Relaxed structures: amorphous Sn41Zn40In11Ga8 oxide

A learned potential made each cell by melting and quenching, and DFT then relaxed it at 0 K.

A cell of the glass, with its volume free (Ga3In5O60Sn16Zn16), relaxed in r2SCAN+rVV10:
100
Lattice="10.6967 0 0 0 10.6967 0 0 0 10.6967" pbc="T T T"
O 8.787 2.065 0.01
O 1.83 6.393 0.32
Sn 4.016 2.142 0.403
Sn 6.955 6.437 0.735
In 1.808 8.499 0.715
Sn 9.316 8.588 0.726
Sn 4.929 9.633 0.802
O 5.714 3.107 1.001
Zn 0.164 5.686 1.085
O 3.048 3.789 1.219
Sn 3.609 5.741 1.183
In 8.421 1.033 1.736
O 3.86 0.536 1.832
O 3.815 7.982 1.786
O 7.853 4.677 1.927
O 5.482 5.747 1.934
O 10.689 7.644 1.942
O 7.934 7.652 1.922
O 9.527 10.04 2.239
O 6.086 9.735 2.471
O 1.732 9.523 2.583
O 9.548 2.354 2.843
Sn 6.171 3.819 2.845
O 0.295 4.771 2.776
O 6.849 1.766 2.944
O 2.597 5.947 3.02
Zn 2.667 3.776 3.175
O 1.763 2.153 3.48
Sn 9.159 4.212 3.465
Zn 7.15 8.417 3.547
Sn 2.653 0.423 3.567
Sn 10.611 9.1 3.649
Ga 5.846 0.462 3.674
Sn 3.053 7.838 3.666
O 4.505 3.873 3.879
Ga 0.764 5.944 4.16
Zn 10.677 1.794 4.253
O 4.34 1.146 4.547
O 7.444 3.942 4.545
O 9.57 5.996 4.521
O 1.143 7.735 4.546
O 0.657 -0.001 4.718
O 3.397 9.543 4.67
O 6.744 7.017 4.79
O 8.926 8.759 4.801
O 6.453 10.108 5.135
O 9.965 3.43 5.282
O 3.769 7.083 5.358
Zn 4.613 2.88 5.531
O 1.65 5.093 5.585
Sn 8.386 6.79 5.924
O 8.93 1.189 6.091
Zn 4.676 10.474 6.114
Zn 5.629 7.617 6.253
Sn 8.078 10.045 6.348
O 6.209 2.135 6.388
Sn 8.025 3.067 6.455
Ga 3.274 5.73 6.544
O 1.574 2.153 6.554
Zn 2.928 8.543 6.609
Sn 0.594 3.864 6.767
In 0.347 0.517 6.942
O 3.88 4.008 6.918
O 7.606 5.205 7.096
O 7.479 8.184 7.179
O 9.903 6.555 7.43
O 4.689 8.946 7.39
O 9.749 9.607 7.386
O 4.901 6.335 7.543
O 4.044 0.887 7.593
O 1.753 9.713 7.578
O 9.56 3.715 7.838
O 2.19 6.918 7.765
In 0.378 8.17 8.118
Zn 2.859 2.561 8.182
O 7.249 10.684 8.162
Sn 5.811 1.41 8.398
In 5.51 4.621 8.436
O 7.154 2.931 8.561
O 1.481 4.033 8.583
O 10.598 1.248 8.836
Sn 8.851 5.463 8.824
Zn 2.855 10.606 8.948
Zn 4.428 7.674 8.992
Zn 7.275 8.824 9.107
Zn 8.93 0.564 9.34
O 4.613 2.927 9.258
Zn 2.246 5.618 9.265
Zn 10.531 2.941 9.698
O 7.053 5.125 9.9
O 4.156 5.819 9.943
O 2.487 1.5 9.988
O 8.504 7.214 10.011
O 0.212 8.779 10.122
O 3.396 9.134 10.154
O 5.375 0.573 10.326
O 10.024 4.781 10.308
O 5.921 8.086 10.451
Zn 7.323 3.246 10.602
O 8.164 9.979 10.601

A cell of the glass, with its volume free (Ga4In4O62Sn17Zn16), relaxed in r2SCAN+rVV10:
103
Lattice="10.8191 0 0 0 10.8191 0 0 0 10.8191" pbc="T T T"
In 8.044 1.945 0.018
O 2.496 8.985 0.309
O 8.118 10.642 0.353
O 10.139 2.568 0.498
O 5.908 8.172 0.599
Zn 6.208 10.082 0.601
In 9.849 9.488 0.68
O 3.967 3.951 0.887
O 0.286 7.665 0.883
O 9.14 5.413 1.043
Ga 7.186 6.905 1.234
Sn 4.121 1.931 1.344
O 2.054 2.548 1.4
O 2.927 6.369 1.612
Sn 0.476 1.428 1.747
Ga 2.374 4.523 1.738
O 7.8 2.635 1.944
O 5.433 0.394 1.962
Zn 4.494 7.49 1.979
O 8.571 7.938 2.047
O 0.644 4.872 2.299
Zn 1.617 9.008 2.331
O 5.917 6.131 2.419
Sn 10.27 6.536 2.364
O 0.132 10.342 2.373
Zn 8.307 4.353 2.464
O 3.438 8.851 2.764
O 5.124 2.873 2.916
O 3.113 0.976 3.112
O 8.249 0.343 3.373
Zn 7.859 9.232 3.479
Sn 6.917 1.908 3.569
O 10.646 2.045 3.607
O 3.036 4.218 3.6
O 0.524 7.748 3.579
Sn 4.472 10.261 3.639
Sn 5.182 4.824 3.761
O 9.412 5.375 3.817
Zn 0.098 3.979 3.941
O 6.011 9.013 3.979
O 7.07 4.057 4.064
Sn 3.597 2.406 4.464
O 5.366 1.044 4.674
O 4.136 6.288 4.701
Sn 9.715 0.661 4.86
O 9.232 9.394 5.009
Zn 8.102 5.282 5.261
Zn 5.31 7.71 5.293
Ga 2.493 5.617 5.382
O 7.128 6.9 5.356
Sn 0.276 8.426 5.408
O 3.603 9.803 5.4
O 7.92 1.731 5.484
O 4.798 3.659 5.459
O 0.989 4.572 5.503
O 0.737 10.361 5.631
O 2.335 1.963 5.918
O 1.919 7.393 6.022
Zn 6.252 0.795 6.363
O 10.185 1.868 6.512
Sn 2.511 0.06 6.635
In 7.96 8.299 6.551
Zn 0.857 3.098 6.715
O 9.971 7.644 6.869
O 8.46 4.515 6.982
Zn 4.749 4.197 7.223
O 7.119 10.054 7.163
O 2.985 5.314 7.274
O 4.917 7.811 7.265
O 4.394 0.606 7.405
Sn 8.436 2.551 7.4
O 6.465 2.252 7.748
Sn 3.026 7.317 7.772
Zn 5.191 9.61 7.857
O 2.92 9.365 8.178
O 1.551 0.71 8.297
O 5.903 5.151 8.353
O 7.494 7.496 8.49
O 0.451 3.36 8.713
Sn 7.835 5.503 8.706
Ga 10.317 7.622 8.689
O 3.964 3.272 8.836
O 8.861 1.194 8.872
Zn 2.246 4.146 8.903
O 1.311 7.368 8.923
Zn 7.991 10.195 9.027
Zn 10.776 1.44 9.14
Sn 5.051 1.527 9.062
O 9.737 5.979 9.245
O 9.671 9.144 9.428
O 8.479 3.695 9.521
Zn 5.73 7.397 9.465
O 5.931 10.496 9.497
O 3.823 6.707 9.639
Sn 2.221 10.402 9.822
In 5.178 4.54 10.23
Sn 10.311 4.38 10.374
O 3.613 0.889 10.459
O 1.458 5.023 10.55
O 6.825 5.83 10.579
O 0.543 0.297 10.742
O 5.899 2.411 10.683
Sn 2.077 7.029 10.774

A cell of the glass, with its volume free (Ga3In5O60Sn16Zn16), relaxed in r2SCAN+rVV10:
100
Lattice="10.7145 0 0 0 10.7145 0 0 0 10.7145" pbc="T T T"
In 9.935 6.516 0.2
O 0.706 8.164 0.354
O 7.31 1.1 0.539
O 0.899 1.155 0.763
O 2.771 3.969 0.765
O 5.394 9.133 0.795
O 4.185 1.567 0.856
Zn 10.06 9.409 0.91
O 5.487 3.966 1.007
O 6.431 6.572 0.952
Sn 9.331 1.631 1.17
Sn 7.406 4.903 1.286
Zn 7.101 9.945 1.342
Sn 2.605 0.437 1.454
O 1.055 5.781 1.508
O 3.54 6.715 1.697
Sn 5.94 2.052 1.801
O 9.214 5.512 1.857
O 7.817 2.96 2.049
Sn 1.609 7.609 2.129
O 9.178 10.605 2.151
Sn 3.833 4.733 2.26
In 5.393 7.687 2.33
O 2.424 9.446 2.512
Zn 0.627 4.275 2.633
O 5.908 0.361 2.729
O 10.352 2.551 2.711
O 10.305 8.129 2.661
O 7.28 8.842 3.128
O 4.891 3.05 3.349
O 2.305 1.322 3.351
O 7.245 5.096 3.42
Zn 9.533 6.49 3.542
O 2.423 4.173 3.781
In 8.8 3.508 3.898
O 4.55 5.71 3.937
Sn 9.201 9.391 3.898
Zn 0.412 1.3 4.092
O 1.919 7.342 4.142
O 4.757 8.554 4.109
O 10.324 4.881 4.324
Sn 6.136 10.142 4.466
In 2.809 9.41 4.551
O 0.19 10.183 4.65
O 8.033 0.193 4.727
Sn 3.564 2.145 4.718
Sn 5.961 4.47 4.804
O 4.361 0.326 5.023
O 9.147 7.697 5.042
Sn 2.644 5.766 5.097
O 7.328 3.051 5.326
O 9.94 2.276 5.406
Zn 5.258 7.481 5.789
O 4.538 3.546 5.948
O 6.372 5.889 6.139
Zn 10.572 3.979 6.16
O 6.361 9.006 6.167
Sn 8.37 1.427 6.398
O 2.468 1.892 6.398
O 3.639 6.774 6.447
O 2.287 9.615 6.45
In 8.21 6.679 6.53
O 1.466 5.094 6.581
Zn 0.323 9.745 6.626
O 6.395 0.978 6.759
O 9.278 10.516 7.205
Zn 5.681 2.71 7.274
O 9.427 5.155 7.279
Ga 2.781 0.365 7.549
Ga 5.992 10.071 7.608
Zn 2.146 3.482 7.673
Zn 0.323 6.367 7.779
O 8.197 2.593 8.104
O 0.219 2.981 8.086
O 10.683 8.27 8.064
O 7.987 7.677 8.231
Zn 3.984 6.323 8.274
O 4.297 10.219 8.33
O 1.15 10.664 8.399
Sn 8.923 9.329 8.827
Ga 9.373 4.005 8.894
O 3.34 4.601 8.896
O 5.384 7.551 8.886
O 2.581 1.963 9.102
O 5.585 2.59 9.144
O 7.086 10.211 9.062
Zn 7.213 1.459 9.356
Zn 1.397 8.865 9.358
Sn 0.525 1.511 9.477
O 0.266 5.437 9.489
O 2.768 7.396 9.489
Zn 7.04 7.046 9.822
Sn 4.248 8.824 9.92
O 9.719 0.115 10.081
Sn 3.944 3.052 10.103
O 8.167 5.124 10.058
Zn 2.061 5.59 10.341
O 9.867 2.841 10.42
O 2.756 9.959 10.571
O 8.676 8.293 10.662

A cell of the glass, with its volume free (Ga3In3O59Sn17Zn16), relaxed in r2SCAN+rVV10:
98
Lattice="10.7144 0 0 0 10.7144 0 0 0 10.7144" pbc="T T T"
O 6.366 4.16 0.061
O 9.15 4.447 0.107
Sn 4.468 7.052 0.071
O 8.721 7.219 0.086
Zn 4.51 0.121 0.438
Zn 4.457 3.653 0.499
Sn 7.578 5.655 0.695
O 4.493 8.901 0.748
O 0.927 5.669 0.781
O 0.494 8.272 0.761
O 6.441 0.042 1.113
Zn 1.651 1.343 1.087
In 9.98 10.039 1.075
O 6.145 6.89 1.494
In 9.127 2.894 1.699
O 3.299 6.714 1.717
Zn 6.445 8.88 1.754
O 3.288 0.365 1.898
O 10.398 1.199 2.144
Zn 1.223 4.204 2.07
Sn 1.255 7.11 2.303
O 4.62 3.41 2.397
O 8.409 9.616 2.5
O 7.794 4.982 2.568
Zn 3.605 9.165 2.598
O 2.001 2.54 2.667
Zn 7.276 0.506 2.876
O 10.25 4.006 3.042
Zn 3.699 5.268 2.994
O 10.116 7.108 3.124
O 7.727 2.358 3.211
Zn 6.349 3.818 3.164
O 1.787 8.802 3.238
Sn 3.815 1.722 3.279
O 1.85 5.496 3.503
O 5.376 8.625 3.5
Zn 6.149 6.834 3.737
O 5.55 0.785 3.752
Zn 0.492 2.009 3.887
Sn 9.252 5.547 4.053
O 5.176 5.205 4.246
In 8.894 8.706 4.307
O 7.847 6.963 4.548
O 3.455 10.324 4.66
O 3.565 2.622 5.052
Ga 8.03 2.596 5.072
Sn 5.439 9.939 5.088
O 1.125 0.624 5.25
Sn 1.691 9.33 5.234
O 7.436 10.008 5.262
O 8.44 4.327 5.386
Zn 1.348 5.055 5.409
O 0.59 3.253 5.452
O 6.258 2.801 5.633
O 9.161 1.379 5.747
O 2.282 7.459 5.733
O 10.472 8.839 5.686
Sn 4.694 4.059 5.913
O 10.368 6.035 5.877
Zn 2.988 1.053 6.101
O 2.987 5.026 6.469
O 4.982 8.444 6.491
Sn 0.155 1.878 6.805
O 4.896 0.407 6.881
Sn 3.721 6.858 6.926
Zn 8.609 10.474 6.914
Zn 9.329 4.725 7.107
O 5.426 5.673 7.055
Ga 10.217 7.531 7.104
O 2.441 9.744 7.203
Zn 6.229 1.842 7.31
O 8.565 8.469 7.467
O 2.074 1.782 7.703
O 10.433 0.187 7.8
O 4.766 3.2 7.909
O 10.144 3.219 8.138
Sn 4.398 9.562 8.116
O 7.677 1.043 8.155
O 7.578 4.034 8.226
O 9.751 6.176 8.465
O 0.586 8.149 8.676
Sn 5.864 4.808 8.846
O 3.762 7.713 8.819
Sn 1.212 10.087 8.804
Sn 3.502 2.008 9.022
O 6.161 9.511 9.143
Sn 7.755 8.195 9.219
Ga 8.796 3.225 9.382
O 3.262 10.656 9.435
O 6.44 6.684 9.591
O 5.294 1.549 9.943
O 4.151 5.243 9.949
Sn 7.154 0.53 10.001
Sn 10.635 6.775 10.163
O 8.587 9.782 10.181
O 0.746 0.198 10.538
O 8.467 1.911 10.663
O 2.799 2.711 10.699

A cell of the glass, with its volume free (Ga3In5O60Sn16Zn16), relaxed in r2SCAN+rVV10:
100
Lattice="10.7275 0 0 0 10.7275 0 0 0 10.7275" pbc="T T T"
Sn 5.379 1.549 0.135
O 10.165 4.918 0.15
O 9.419 1.41 0.336
O 3.021 6.937 0.294
O 5.734 5.878 0.369
Sn 0.395 0.391 0.616
O 4.688 3.286 0.956
O 1.935 9.807 1.018
O 0.693 7.339 1.113
O 6.464 8.917 1.051
O 7.537 4.206 1.347
O 2.054 3.811 1.546
O 6.704 0.962 1.624
Sn 1.979 5.775 1.684
O 8.943 6.981 1.66
O 4.119 0.741 1.807
Sn 5.686 4.736 2.025
Sn 9.328 4.804 2.015
O 9.853 10.108 2.1
In 8.643 1.235 2.284
Zn 7.24 7.655 2.272
O 1.288 1.11 2.4
Zn 3.632 2.581 2.547
O 9.903 2.911 2.579
Sn 10.377 8.249 2.607
Sn 2.614 10.251 2.826
Sn 5.793 10.285 2.774
O 0.382 5.517 2.936
O 4.234 9.036 2.886
O 3.514 5.779 2.997
O 6.188 6.29 3.279
O 5.342 3.486 3.543
O 1.461 8.63 3.464
Zn 4.572 7.342 3.705
O 7.13 9.067 3.71
Sn 0.682 2.446 3.811
O 8.721 5.104 3.913
O 7.866 1.325 4.216
O 2.64 2.809 4.231
O 5.142 0.729 4.382
O 9.748 7.613 4.362
Zn 3.036 4.701 4.674
Zn 7.105 5.512 4.834
O 2.408 10.726 4.79
Sn 6.293 2.366 4.898
Sn 10.369 5.699 4.886
Zn 2.253 7.864 5.028
O 10.632 1.185 5.206
O 0.135 3.765 5.28
Zn 8.218 8.522 5.255
O 1.604 6.009 5.467
O 4.175 7.872 5.55
Ga 3.62 1.088 5.669
Zn 8.762 0.628 5.8
O 7.169 3.896 5.831
Zn 0.718 10.125 5.848
O 4.263 4.864 6.073
O 7.235 6.949 6.303
O 9.423 9.619 6.311
O 5.027 2.179 6.471
O 1.439 8.419 6.736
O 9.934 6.343 6.794
In 5.163 6.558 6.846
In 0.469 2.478 6.96
O 2.538 2.18 7.075
O 7.489 1.316 7.163
O 3.96 10.617 7.158
Zn 3.379 8.754 7.395
Zn 7.792 3.272 7.49
Sn 1.223 6.407 7.499
O 0.741 0.34 7.662
Zn 5.685 0.691 7.762
In 4.09 3.616 7.758
Ga 8.337 6.479 7.756
O 3.174 6.802 8.028
O 0.769 4.454 8.054
Zn 10.085 9.623 8.204
O 9.624 2.544 8.385
O 5.628 5.103 8.429
Sn 2.535 0.64 8.594
O 8.376 4.805 8.616
O 5.382 7.832 8.807
O 8.281 9.894 8.96
Ga 10.093 4.165 9.212
O 0.516 7.142 9.206
O 2.892 9.477 9.209
In 8.271 1.163 9.329
O 4.036 1.87 9.33
O 3.181 4.533 9.429
O 8.148 7.32 9.395
O 5.907 0.002 9.623
O 6.787 2.594 9.746
Sn 4.329 6.18 9.674
Sn 6.788 8.865 9.819
Zn 6.937 4.566 10.032
O 0.042 9.586 10.045
O 1.503 1.574 10.112
Sn 1.686 8.387 10.331
Zn 9.717 6.912 10.495
Zn 2.595 3.137 10.561

A cell of the glass, with its volume free (Ga3In5O60Sn16Zn16), relaxed in r2SCAN+rVV10:
100
Lattice="10.7398 0 0 0 10.7398 0 0 0 10.7398" pbc="T T T"
Ga 0.122 7.549 0.046
O 5.1 4.138 0.097
O 9.473 6.233 0.176
O 7.18 8.648 0.245
Zn 0.92 1.418 0.333
O 3.886 10.047 0.31
Sn 8.707 10.011 0.404
O 7.778 4.298 0.498
O 6.212 1.426 0.571
O 9.904 2.278 0.701
Zn 2.342 5.969 0.73
Sn 9.79 4.337 0.889
Sn 5.208 8.665 1.012
O 1.502 7.643 1.244
O 9.68 8.477 1.309
O 0.957 4.444 1.442
Sn 6.305 3.268 1.485
In 4.275 0.815 1.629
O 6.151 6.745 1.585
Sn 8.182 7.069 1.616
O 2.163 1.194 1.733
O 3.406 5.286 2.136
O 8.508 0.037 2.23
Zn 9.273 1.773 2.426
O 4.62 2.605 2.425
O 5.563 10.078 2.516
O 4.013 7.938 2.563
O 8.949 5.464 2.692
O 7.638 2.604 2.922
Ga 1.913 4.561 3.029
Zn 1.765 8.092 3.046
O 5.989 4.577 3.121
Sn 4.862 6.216 3.218
O 8.039 8.22 3.244
Zn 9.594 9.536 3.417
Zn 6.98 0.498 3.507
Sn 1.675 1.199 3.655
O 10.628 2.14 3.682
O 0.741 9.967 3.737
O 1.192 6.056 3.9
Zn 4.32 9.219 4.017
O 2.374 3.107 4.052
In 7.703 4.264 4.258
Zn 10.07 6.073 4.256
O 3.314 0.205 4.397
In 4.537 3.255 4.476
O 5.84 1.54 4.669
O 6.174 6.803 4.762
O 2.657 8.209 4.846
O 3.883 5.382 4.877
O 8.27 10.175 4.938
O 9.529 4.433 5.16
Sn 7.369 8.357 5.153
O 9.251 7.388 5.437
Zn 2.306 6.395 5.519
O 5.569 9.435 5.493
Sn 10.345 2.671 5.609
In 1.759 9.811 5.743
O 1.159 1.217 5.841
O 6.272 4.2 5.86
O 8.563 2.012 5.981
Sn 4.856 0.534 6.055
Zn 5.284 5.823 6.297
O 3.975 2.431 6.416
In 8.451 0.083 6.924
Zn 7.065 2.879 6.925
O 0.821 3.505 6.926
O 0.061 9.342 6.883
O 1.253 6.559 7.147
O 3.229 10.727 7.171
O 6.466 0.947 7.285
Sn 9.947 7.517 7.308
O 7.71 8.572 7.29
Sn 2.3 2.102 7.447
O 4.525 7.118 7.495
O 10.053 0.903 8.003
O 9.578 5.699 7.953
Sn 0.72 4.924 8.404
Sn 6.041 8.021 8.54
Zn 2.849 7.319 8.587
O 2.464 3.774 8.703
O 7.476 2.889 8.834
Sn 0.456 10.143 8.795
O 5.413 9.889 8.874
O 6.858 6.26 9.004
O 2.198 9.108 8.963
O 1.759 1.029 9.155
O 4.302 1.533 9.243
Zn 8.199 4.855 9.162
O 10.15 8.367 9.206
Ga 3.546 10.425 9.187
Sn 6.287 1.144 9.327
Zn 9.287 2.087 9.396
O 8.076 0.245 9.531
O 10.199 3.881 9.596
Zn 3.829 3.319 9.847
O 1.509 6.273 9.751
O 4.648 7.507 10.149
Zn 5.69 5.854 10.497
O 10.614 10.539 10.678
